Relaxed crystal structures

CeZr2Si2H (P4/mmm), relaxed in PBE:
{"group": "P4/mmm", "cell": {"a": 4.212, "c": 6.113}, "sites": [["Ce", "1a", 0, 0, 0], ["Zr", "2e", 0, 0.5, 0.5], ["Si", "2h", 0.5, 0.5, 0.1933], ["H", "1b", 0, 0, 0.5]]}

CeZr2Si2C (P4/mmm), relaxed in PBE:
{"group": "P4/mmm", "cell": {"a": 4.447, "c": 5.85}, "sites": [["Ce", "1a", 0, 0, 0], ["Zr", "2e", 0, 0.5, 0.5], ["Si", "2h", 0.5, 0.5, 0.199], ["C", "1b", 0, 0, 0.5]]}

CeLu2Si2C (P4/mmm), relaxed in r2SCAN:
{"group": "P4/mmm", "cell": {"a": 4.602, "c": 5.903}, "sites": [["Ce", "1a", 0, 0, 0], ["Lu", "2e", 0, 0.5, 0.5], ["Si", "2h", 0.5, 0.5, 0.1937], ["C", "1b", 0, 0, 0.5]]}

CeSc2Si2H (I4/mmm), relaxed in r2SCAN:
{"group": "I4/mmm", "cell": {"a": 6.016, "c": 12.064}, "sites": [["Ce", "2a", 0, 0, 0], ["Ce", "2b", 0, 0, 0.5], ["Sc", "8f", 0.25, 0.25, 0.25], ["Si", "8g", 0, 0.5, 0.0989], ["H", "4e", 0, 0, 0.2095]]}
